Relaxed structures: Pnma NaMgF3(101) on Ia-3 Lu2O3(100)

2 cells of NaMgF3(101) on 1 of Lu2O3(100), with [1-1-1] along [001]; the film is strained by −4.1% and −4.4% in the plane and +3.4% along its normal. The learned potential PET-MAD placed the film on the substrate, for up to three pairs of terminations. DFT then relaxed up to 6 Å on each side of the interface, with the rest of the substrate held and the rest of the film rigid, and the same atoms of each slab alone.

The strained slab of Pnma NaMgF3(101) alone (120 F, 40 Mg and 40 Na atoms), relaxed in r2SCAN+rVV10:
200
Lattice="10.2395 0 0 0 10.2395 0 0 0 32" pbc="T T F"
F 4.344 1.566 6.739
F 9.464 6.686 6.74
F 7.089 1.185 7.065
F 9.717 1.819 7.147
F 3.962 4.312 7.066
F 1.97 6.304 7.064
F 4.598 6.94 7.146
F 9.082 9.431 7.065
Mg 5.498 0.279 7.484
Mg 3.057 2.72 7.485
Mg 0.378 5.399 7.484
Mg 8.177 7.84 7.484
Mg 0.356 0.182 7.561
Mg 8.08 2.697 7.56
Mg 5.475 5.303 7.561
Mg 2.961 7.816 7.561
F 6.495 3.717 7.704
F 1.374 8.836 7.706
F 1.494 3.836 7.783
F 6.614 8.956 7.782
F 1.921 1.228 7.883
F 9.126 4.263 7.882
F 7.041 6.348 7.883
F 4.006 9.382 7.882
Na 7.951 0.053 9.103
Na 2.831 5.172 9.103
Na 0.295 2.636 9.206
Na 5.416 7.757 9.206
F 5.571 0.736 9.414
F 3.515 2.794 9.415
F 0.451 5.856 9.414
F 8.633 7.914 9.415
F 10.158 0.217 9.483
Na 3.19 0.411 9.533
F 8.114 2.261 9.482
F 5.039 5.337 9.482
Na 8.309 5.531 9.533
F 2.995 7.38 9.482
Na 5.737 2.956 9.689
Na 0.615 8.077 9.69
F 7.101 4.324 10.881
F 1.981 9.443 10.881
F 1.453 1.884 10.989
F 9.781 3.795 10.987
F 6.573 7.004 10.99
F 4.661 8.915 10.987
F 2.174 4.516 11.135
F 7.293 9.636 11.135
Mg 0.49 0.286 11.407
Mg 5.612 0.277 11.396
Mg 3.055 2.835 11.397
Mg 8.183 2.833 11.407
Mg 0.492 5.396 11.396
Mg 5.61 5.405 11.407
Mg 3.064 7.952 11.407
Mg 8.174 7.955 11.397
F 3.928 1.15 11.624
F 9.047 6.27 11.624
F 6.574 1.872 11.794
F 4.65 3.796 11.797
F 1.454 6.992 11.794
F 9.77 8.915 11.797
F 9.254 1.357 11.961
F 4.134 6.476 11.961
Na 0.4 2.741 13.109
Na 5.519 7.861 13.109
Na 8.012 0.117 13.221
Na 2.892 5.237 13.221
F 1.035 0.332 13.353
F 2.606 2.877 13.376
F 8.228 3.379 13.352
F 0.532 4.949 13.374
F 6.155 5.452 13.353
F 7.726 7.997 13.376
F 3.108 8.499 13.352
F 5.652 10.069 13.374
Na 5.875 3.092 13.508
Na 0.756 8.212 13.508
Na 3.243 0.468 13.621
Na 8.363 5.588 13.621
F 4.63 1.853 14.799
F 9.749 6.973 14.799
F 7.294 1.338 14.928
F 4.112 4.519 14.934
F 2.175 6.458 14.928
F 9.232 9.639 14.934
F 9.931 2.035 15.079
F 4.811 7.155 15.079
Mg 0.583 0.366 15.319
Mg 5.703 0.367 15.319
Mg 3.142 2.925 15.32
Mg 8.263 2.926 15.32
Mg 0.583 5.487 15.319
Mg 5.702 5.485 15.319
Mg 3.143 8.046 15.32
Mg 8.262 8.045 15.32
F 6.594 3.818 15.562
F 1.474 8.938 15.562
F 2.171 1.334 15.713
F 9.229 4.516 15.708
F 7.29 6.454 15.713
F 4.109 9.636 15.708
F 1.655 4.001 15.838
F 6.775 9.12 15.838
Na 8.162 0.264 17.021
Na 3.042 5.384 17.021
Na 0.415 2.76 17.133
Na 5.535 7.88 17.133
F 0.129 0.4 17.288
F 5.751 0.902 17.264
F 8.295 2.472 17.287
F 3.678 2.975 17.265
F 5.249 5.52 17.288
F 0.631 6.022 17.264
F 3.175 7.592 17.287
F 8.798 8.095 17.265
Na 3.398 0.615 17.42
Na 8.518 5.735 17.42
Na 5.885 3.111 17.533
Na 0.766 8.231 17.533
F 7.272 4.496 18.711
F 2.153 9.615 18.711
F 1.635 2.042 18.846
F 9.937 3.981 18.84
F 6.755 7.162 18.846
F 4.817 9.101 18.84
F 2.334 4.678 18.991
F 7.454 9.797 18.991
Mg 0.665 0.449 19.232
Mg 5.786 0.449 19.233
Mg 3.225 3.008 19.232
Mg 8.345 3.01 19.231
Mg 0.666 5.569 19.233
Mg 5.785 5.568 19.232
Mg 3.225 8.129 19.231
Mg 8.345 8.128 19.232
F 4.117 1.341 19.474
F 9.236 6.46 19.474
F 6.752 2.039 19.62
F 4.813 3.976 19.625
F 1.632 7.159 19.62
F 9.933 9.096 19.625
F 9.417 1.524 19.751
F 4.298 6.643 19.751
Na 0.566 2.911 20.933
Na 5.686 8.031 20.933
Na 8.184 0.285 21.058
Na 3.064 5.404 21.058
F 5.83 0.014 21.219
F 1.195 0.505 21.178
F 2.789 3.055 21.22
F 8.4 3.54 21.176
F 0.71 5.134 21.219
F 6.315 5.624 21.178
F 7.909 8.175 21.22
F 3.28 8.659 21.176
Na 6.036 3.253 21.319
Na 0.917 8.373 21.319
Na 3.425 0.65 21.458
Na 8.544 5.769 21.458
F 4.822 2.047 22.689
F 9.941 7.167 22.689
F 7.492 1.478 22.811
F 4.25 4.72 22.82
F 2.373 6.598 22.811
F 9.369 9.84 22.82
F 10.113 2.217 22.919
F 4.993 7.337 22.919
Mg 0.755 0.534 23.147
Mg 8.431 3.098 23.148
Mg 5.875 5.654 23.147
Mg 3.312 8.218 23.148
Mg 5.889 0.526 23.182
Mg 3.301 3.112 23.183
Mg 0.769 5.646 23.182
Mg 8.421 8.232 23.183
F 6.751 3.975 23.335
F 1.631 9.095 23.335
F 2.362 1.485 23.523
F 9.38 4.709 23.517
F 7.482 6.605 23.523
F 4.26 9.828 23.517
F 1.783 4.129 23.745
F 6.903 9.249 23.745
Na 8.354 0.453 24.947
Na 3.235 5.572 24.947
Na 0.499 2.836 24.988
Na 5.619 7.956 24.988
F 0.442 0.558 25.144
F 8.456 2.786 25.143
F 5.562 5.677 25.144
F 3.336 7.906 25.143
Na 3.661 0.882 25.195
F 5.913 0.996 25.153
F 3.771 3.138 25.153
Na 8.781 6.002 25.195
F 0.793 6.115 25.153
F 8.891 8.258 25.153
Na 6.019 3.242 25.252
Na 0.899 8.362 25.252

The interface (120 F, 64 Lu, 40 Mg, 40 Na and 96 O atoms), relaxed in r2SCAN+rVV10:
360
Lattice="10.2395 0 0 0 10.2395 0 0 0 56" pbc="T T F"
O 8.641 6.395 6.949
Lu 4.771 7.437 8.155
Lu 9.754 7.615 8.156
Lu 7.916 5.096 8.406
Lu 2.535 0.127 8.492
O 1.357 8.552 8.887
O 3.85 1.578 9.125
O 6.37 6.756 9.105
O 9.248 3.618 9.164
O 3.634 6.191 9.213
O 4.071 9.027 9.25
O 8.786 9.011 9.24
O 6.956 0.855 9.377
O 6.459 3.995 9.594
O 1.242 1.13 9.686
O 9.104 6.34 9.721
Lu 7.758 2.461 10.339
Lu 5.287 0.431 10.38
Lu 5.215 5.334 10.568
Lu 2.547 7.615 10.554
Lu 7.63 7.798 10.594
Lu 10.178 9.929 10.559
Lu 2.668 2.428 10.651
Lu 10.121 4.731 10.705
O 9.194 1.216 11.644
O 4.031 3.875 11.612
O 1.131 6.339 11.56
O 6.14 9.032 11.607
O 3.576 1.097 11.943
O 1.256 3.55 11.938
O 6.685 6.244 11.927
O 1.57 9.105 11.867
O 6.373 1.624 12.014
O 8.688 4.011 11.988
O 3.877 6.683 12.03
O 8.98 8.693 12.078
Lu 7.64 0.053 12.809
Lu 2.584 5.116 12.82
Lu 4.822 2.536 13.16
Lu 9.899 2.548 13.168
Lu 0.331 7.689 13.152
Lu 5.445 7.681 13.15
Lu 7.667 5.125 13.507
Lu 2.564 10.225 13.487
O 1.23 1.562 14.293
O 6.349 3.558 14.293
O 9.01 6.682 14.293
O 3.89 8.678 14.293
O 8.678 1.11 14.413
O 3.558 4.01 14.413
O 1.562 6.229 14.413
O 6.682 9.13 14.413
O 4.01 1.23 14.745
O 9.13 3.89 14.745
O 6.229 6.349 14.745
O 1.11 9.01 14.745
Lu 0 0.339 15.743
Lu 2.56 2.56 15.743
Lu 7.68 2.56 15.743
Lu 5.12 4.78 15.743
Lu 0 5.459 15.743
Lu 2.56 7.68 15.743
Lu 7.68 7.68 15.743
Lu 5.12 9.9 15.743
O 6.229 1.23 16.741
O 1.11 3.89 16.741
O 4.01 6.349 16.741
O 9.13 9.01 16.741
O 1.562 1.11 17.073
O 6.682 4.01 17.073
O 8.678 6.229 17.073
O 3.558 9.13 17.073
O 9.01 1.562 17.193
O 3.89 3.558 17.193
O 1.23 6.682 17.193
O 6.349 8.678 17.193
Lu 7.68 0 17.963
Lu 2.56 5.12 17.963
Lu 0.339 2.56 18.303
Lu 5.459 2.56 18.303
Lu 4.78 7.68 18.303
Lu 9.9 7.68 18.303
Lu 2.56 0 18.642
Lu 7.68 5.12 18.642
O 3.89 1.562 19.412
O 9.01 3.558 19.412
O 6.349 6.682 19.412
O 1.23 8.678 19.412
O 6.682 1.11 19.532
O 1.562 4.01 19.532
O 3.558 6.229 19.532
O 8.678 9.13 19.532
O 1.11 1.23 19.865
O 6.229 3.89 19.865
O 9.13 6.349 19.865
O 4.01 9.01 19.865
Lu 5.12 0.339 20.863
Lu 2.56 2.56 20.863
Lu 7.68 2.56 20.863
Lu 0 4.78 20.863
Lu 5.12 5.459 20.863
Lu 2.56 7.68 20.863
Lu 7.68 7.68 20.863
Lu 0 9.9 20.863
O 9.13 1.23 21.86
O 4.01 3.89 21.86
O 1.11 6.349 21.86
O 6.229 9.01 21.86
O 3.558 1.11 22.193
O 8.678 4.01 22.193
O 6.682 6.229 22.193
O 1.562 9.13 22.193
O 6.349 1.562 22.313
O 1.23 3.558 22.313
O 3.89 6.682 22.313
O 9.01 8.678 22.313
Lu 7.673 0.018 23.079
Lu 2.573 5.109 23.065
Lu 4.775 2.548 23.428
Lu 9.899 2.564 23.424
Lu 0.345 7.702 23.424
Lu 5.435 7.695 23.421
Lu 7.683 5.147 23.774
Lu 2.574 10.215 23.768
O 1.236 1.545 24.515
O 6.353 3.584 24.498
O 3.882 8.665 24.545
O 3.542 3.969 24.642
O 1.572 6.24 24.583
O 8.659 1.14 24.669
O 9.018 6.702 24.675
O 6.657 9.161 24.651
O 4.05 1.202 24.995
O 9.107 3.914 24.988
O 6.255 6.384 24.974
O 1.074 9.035 24.956
Lu 5.081 4.85 25.928
Lu 0.16 5.48 25.871
Lu 7.615 7.859 25.931
Lu 0.012 0.342 25.99
Lu 2.566 2.471 25.974
Lu 7.682 2.618 25.953
Lu 2.535 7.716 26.076
Lu 5 9.827 26.123
O 1.128 3.854 26.806
O 3.884 6.258 26.842
O 9.015 9.149 26.934
O 6.207 1.206 27.157
O 6.614 4.025 27.28
O 3.458 9.139 27.295
O 1.455 1.155 27.374
O 1.109 6.627 27.365
O 8.907 1.723 27.522
O 3.85 3.48 27.455
O 6.407 8.682 27.452
Lu 2.484 5.156 28.104
Lu 7.694 10.222 28.11
Lu 5.487 2.753 28.338
Lu 0.422 2.598 28.424
Na 4.709 7.671 28.583
Na 1.945 9.407 28.887
O 1.413 4.056 29.499
F 3.447 6.059 29.771
F 7.897 0.334 30.201
F 5.696 3.107 30.402
Na 0.411 5.845 30.425
F 2.022 0.61 30.53
F 9.924 2.285 30.511
F 7.559 5.386 30.644
F 5.641 7.678 30.568
F 0.455 8.172 30.572
Na 7.873 3.072 30.718
Na 7.82 7.663 30.721
Na 2.593 2.74 30.806
Na 5.298 5.513 30.876
Na 10.176 0.132 30.986
F 3.8 4.095 31.943
F 4.196 1.418 32.015
F 1.115 4.535 32.236
F 9.432 6.437 32.207
F 8.795 9.03 32.163
F 3.516 8.895 32.265
F 6.084 9.754 32.333
Mg 2.68 0.333 32.416
Mg 5.229 8.09 32.438
Mg 5.205 2.915 32.504
F 8.762 3.853 32.488
Mg 7.737 0.292 32.563
Mg 0.136 2.905 32.562
Mg 7.823 5.499 32.62
Mg 0.163 8.038 32.559
F 6.839 1.965 32.724
Mg 2.713 5.449 32.69
F 1.786 2.028 32.788
F 6.899 7.148 32.821
F 9.355 1.292 32.884
F 6.213 4.497 32.906
F 4.302 6.452 32.882
F 1.069 9.662 32.944
F 1.64 6.949 33.092
Na 5.315 0.436 34.269
Na 0.199 5.567 34.282
Na 7.93 3.024 34.391
Na 2.883 8.254 34.363
F 3.122 0.346 34.509
F 4.773 2.818 34.468
F 2.696 4.889 34.55
F 9.837 7.985 34.527
F 5.194 8.462 34.549
F 7.718 10.144 34.525
F 0.115 3.33 34.553
F 8.239 5.45 34.571
Na 10.112 0.115 34.663
Na 5.04 5.256 34.655
Na 2.513 2.663 34.779
Na 7.593 7.884 34.767
F 1.115 1.339 35.978
F 6.235 6.459 35.978
F 8.688 1.857 36.114
F 6.75 3.795 36.108
F 3.568 6.977 36.114
F 1.63 8.914 36.108
F 6.053 1.157 36.259
F 0.933 6.277 36.259
Mg 2.601 0.267 36.498
Mg 7.722 0.267 36.499
Mg 0.043 2.827 36.5
Mg 5.162 2.826 36.5
Mg 2.603 5.386 36.499
Mg 7.721 5.386 36.498
Mg 0.042 7.946 36.5
Mg 5.162 7.947 36.5
F 4.27 4.495 36.741
F 9.39 9.615 36.741
F 3.572 1.86 36.888
F 1.634 3.799 36.893
F 8.692 6.98 36.888
F 6.754 8.918 36.893
F 9.207 4.314 37.018
F 4.087 9.434 37.018
Na 7.824 2.927 38.201
Na 2.704 8.047 38.201
Na 5.328 0.434 38.312
Na 0.208 5.554 38.312
F 2.066 0.218 38.444
F 10.233 2.291 38.445
F 7.186 5.338 38.444
F 5.113 7.411 38.445
F 7.688 0.72 38.468
F 5.615 2.794 38.466
F 2.568 5.84 38.468
F 0.496 7.914 38.466
Na 2.353 2.571 38.6
Na 7.473 7.69 38.6
Na 10.097 0.084 38.712
Na 4.977 5.203 38.712
F 3.592 3.816 39.89
F 8.712 8.936 39.89
F 4.107 1.152 40.02
F 0.926 4.334 40.026
F 9.227 6.272 40.02
F 6.045 9.454 40.026
F 8.53 3.635 40.171
F 3.41 8.754 40.171
Mg 2.519 0.183 40.412
Mg 7.639 0.184 40.412
Mg 5.078 2.744 40.41
Mg 10.199 2.744 40.411
Mg 2.52 5.304 40.412
Mg 7.639 5.303 40.412
Mg 5.08 7.863 40.411
Mg 10.198 7.863 40.41
F 1.627 1.852 40.653
F 6.747 6.972 40.653
F 9.231 1.156 40.805
F 6.049 4.337 40.8
F 4.112 6.276 40.805
F 0.929 9.457 40.8
F 6.564 1.671 40.93
F 1.444 6.791 40.93
Na 5.181 0.284 42.113
Na 0.061 5.404 42.113
Na 7.805 2.911 42.224
Na 2.685 8.031 42.224
F 2.973 0.151 42.378
F 4.543 2.695 42.356
F 10.165 3.197 42.38
F 2.47 4.768 42.357
F 8.092 5.271 42.378
F 9.663 7.815 42.356
F 5.045 8.317 42.38
F 7.59 9.888 42.357
Na 4.83 5.048 42.512
Na 9.95 10.168 42.512
Na 2.334 2.561 42.625
Na 7.454 7.68 42.625
F 0.947 1.171 43.774
F 6.066 6.29 43.774
F 8.505 1.696 43.949
F 6.586 3.615 43.942
F 3.386 6.815 43.949
F 1.466 8.735 43.942
F 5.866 0.97 44.106
F 0.747 6.09 44.106
Mg 2.431 0.105 44.316
Mg 7.549 0.093 44.329
Mg 4.989 2.652 44.329
Mg 10.121 2.655 44.316
Mg 2.429 5.213 44.329
Mg 7.551 5.225 44.316
Mg 5.001 7.775 44.316
Mg 10.109 7.772 44.329
F 4.11 4.334 44.594
F 9.229 9.454 44.594
F 3.386 1.708 44.733
F 1.481 3.613 44.738
F 8.506 6.828 44.733
F 6.601 8.733 44.738
F 9.044 4.149 44.847
F 3.924 9.268 44.847
Na 7.675 2.778 46.033
Na 2.555 7.897 46.033
F 1.86 0.043 46.244
Na 5.128 0.23 46.203
F 10.056 2.085 46.245
F 6.98 5.163 46.244
Na 0.009 5.35 46.203
F 4.937 7.205 46.245
F 7.505 0.548 46.314
F 5.444 2.611 46.312
F 2.385 5.668 46.314
F 0.325 7.731 46.312
Na 2.229 2.45 46.519
Na 7.349 7.569 46.519
Na 4.767 4.992 46.616
Na 9.887 10.111 46.616
F 3.862 1.041 47.872
F 0.815 4.087 47.879
F 8.981 6.161 47.872
F 5.935 9.207 47.879
F 8.425 3.528 48.032
F 3.428 3.65 47.956
F 3.305 8.648 48.032
F 8.548 8.77 47.956
Mg 7.438 0.1 48.232
Mg 4.998 2.54 48.231
Mg 10.016 2.512 48.156
Mg 7.41 5.119 48.155
Mg 2.318 5.22 48.232
Mg 4.896 7.632 48.156
Mg 10.117 7.659 48.231
Mg 2.29 10.238 48.155
F 1.408 1.631 48.59
F 6.528 6.75 48.59
F 9.025 1.004 48.673
F 5.901 4.128 48.668
F 3.905 6.124 48.673
F 0.781 9.248 48.668
F 6.288 1.392 48.985
F 1.169 6.512 48.985

The strained slab of Pnma NaMgF3(101) alone (120 F, 40 Mg and 40 Na atoms), relaxed in r2SCAN+rVV10:
200
Lattice="10.2395 0 0 0 10.2395 0 0 0 32" pbc="T T F"
Na 7.966 3.077 6.742
Na 2.843 8.194 6.741
Na 5.621 0.733 6.808
Na 0.496 5.848 6.809
F 2.354 0.385 6.86
F 7.865 0.843 6.856
F 0.149 2.588 6.862
F 5.732 2.976 6.854
F 7.48 5.503 6.86
F 2.742 5.961 6.856
F 5.271 7.703 6.861
F 0.61 8.092 6.855
Na 2.427 2.669 7.011
Na 7.551 7.785 7.011
Na 0.043 0.276 7.051
Na 5.165 5.394 7.052
F 3.726 3.957 8.255
F 8.846 9.076 8.255
F 4.301 1.313 8.466
F 1.084 4.53 8.467
F 9.422 6.433 8.47
F 6.204 9.65 8.464
F 8.69 3.801 8.665
F 3.57 8.921 8.662
Mg 2.691 0.361 8.839
Mg 7.828 0.354 8.812
Mg 0.129 2.921 8.843
Mg 5.243 2.939 8.811
Mg 2.708 5.474 8.813
Mg 7.811 5.48 8.84
Mg 5.249 8.041 8.84
Mg 0.124 8.059 8.812
F 1.811 2.042 9.077
F 6.931 7.161 9.076
F 9.427 1.307 9.208
F 6.195 4.538 9.202
F 4.307 6.427 9.208
F 1.076 9.658 9.204
F 6.752 1.863 9.312
F 1.633 6.983 9.315
Na 5.359 0.472 10.534
Na 0.238 5.592 10.534
Na 7.966 3.075 10.675
Na 2.849 8.197 10.675
F 3.134 0.333 10.819
F 4.723 2.874 10.78
F 0.103 3.366 10.821
F 2.644 4.952 10.781
F 8.253 5.453 10.819
F 9.842 7.995 10.781
F 5.223 8.486 10.82
F 7.763 10.073 10.781
Na 10.12 0.107 10.947
Na 5.002 5.227 10.946
Na 2.503 2.732 11.061
Na 7.622 7.852 11.06
F 1.115 1.345 12.247
F 6.235 6.465 12.247
F 8.688 1.863 12.382
F 6.75 3.801 12.377
F 3.568 6.983 12.382
F 1.63 8.92 12.377
F 6.053 1.164 12.528
F 0.933 6.283 12.528
Mg 2.601 0.273 12.767
Mg 7.722 0.273 12.768
Mg 0.043 2.833 12.769
Mg 5.162 2.832 12.769
Mg 2.603 5.392 12.768
Mg 7.721 5.392 12.767
Mg 0.042 7.952 12.769
Mg 5.162 7.953 12.769
F 4.27 4.501 13.01
F 9.39 9.621 13.01
F 3.572 1.866 13.156
F 1.634 3.805 13.162
F 8.692 6.986 13.156
F 6.754 8.924 13.162
F 9.207 4.32 13.287
F 4.087 9.44 13.287
Na 7.824 2.933 14.47
Na 2.704 8.053 14.47
Na 5.328 0.44 14.581
Na 0.208 5.56 14.581
F 2.066 0.224 14.713
F 7.688 0.726 14.737
F 10.233 2.297 14.713
F 5.615 2.8 14.735
F 7.186 5.344 14.713
F 2.568 5.846 14.737
F 5.113 7.417 14.713
F 0.496 7.92 14.735
Na 2.353 2.577 14.869
Na 7.473 7.697 14.869
Na 10.097 0.09 14.981
Na 4.977 5.209 14.981
F 3.592 3.822 16.159
F 8.712 8.942 16.159
F 4.107 1.158 16.289
F 0.926 4.34 16.294
F 9.227 6.278 16.289
F 6.045 9.46 16.294
F 8.53 3.641 16.44
F 3.41 8.76 16.44
Mg 2.519 0.189 16.681
Mg 7.639 0.19 16.681
Mg 5.078 2.75 16.679
Mg 10.199 2.75 16.68
Mg 2.52 5.31 16.681
Mg 7.638 5.309 16.681
Mg 5.08 7.869 16.68
Mg 10.198 7.869 16.679
F 1.627 1.858 16.922
F 6.747 6.978 16.922
F 9.231 1.162 17.074
F 6.049 4.343 17.069
F 4.111 6.282 17.074
F 0.929 9.463 17.069
F 6.564 1.677 17.199
F 1.444 6.797 17.199
Na 5.181 0.29 18.382
Na 0.061 5.41 18.382
Na 7.805 2.917 18.493
Na 2.685 8.037 18.493
F 2.973 0.158 18.647
F 4.543 2.701 18.625
F 10.165 3.203 18.649
F 2.47 4.774 18.626
F 8.092 5.277 18.647
F 9.662 7.821 18.625
F 5.045 8.323 18.649
F 7.59 9.894 18.626
Na 4.83 5.054 18.781
Na 9.95 10.174 18.781
Na 2.334 2.567 18.893
Na 7.454 7.686 18.893
F 0.946 1.177 20.043
F 6.066 6.297 20.043
F 8.505 1.702 20.218
F 6.586 3.621 20.211
F 3.386 6.822 20.218
F 1.466 8.741 20.211
F 5.866 0.976 20.375
F 0.747 6.096 20.375
Mg 2.431 0.111 20.585
Mg 7.549 0.099 20.598
Mg 4.989 2.658 20.598
Mg 10.121 2.661 20.585
Mg 2.429 5.219 20.598
Mg 7.551 5.231 20.585
Mg 5.001 7.781 20.585
Mg 10.109 7.778 20.598
F 4.11 4.34 20.863
F 9.229 9.46 20.863
F 3.386 1.714 21.002
F 1.481 3.619 21.007
F 8.506 6.834 21.002
F 6.6 8.739 21.007
F 9.044 4.155 21.116
F 3.924 9.274 21.116
Na 7.675 2.784 22.302
Na 2.555 7.904 22.302
F 1.86 0.049 22.513
Na 5.128 0.236 22.472
F 10.056 2.091 22.514
F 6.98 5.169 22.513
Na 0.009 5.356 22.472
F 4.937 7.211 22.514
F 7.505 0.555 22.583
F 5.444 2.617 22.581
F 2.385 5.674 22.583
F 0.324 7.737 22.581
Na 2.229 2.456 22.788
Na 7.348 7.575 22.788
Na 4.767 4.998 22.885
Na 9.887 10.117 22.885
F 3.861 1.047 24.141
F 0.815 4.093 24.148
F 8.981 6.167 24.141
F 5.934 9.213 24.148
F 3.428 3.656 24.225
F 8.547 8.776 24.225
F 8.425 3.534 24.3
F 3.305 8.654 24.3
Mg 2.29 0.005 24.424
Mg 10.016 2.518 24.425
Mg 7.41 5.125 24.424
Mg 4.896 7.638 24.425
Mg 7.438 0.106 24.501
Mg 4.998 2.546 24.5
Mg 2.318 5.226 24.501
Mg 10.117 7.666 24.5
F 9.025 1.01 24.942
F 1.408 1.637 24.859
F 5.901 4.135 24.937
F 3.905 6.13 24.942
F 6.528 6.757 24.859
F 0.781 9.254 24.937
F 6.288 1.398 25.254
F 1.169 6.518 25.254
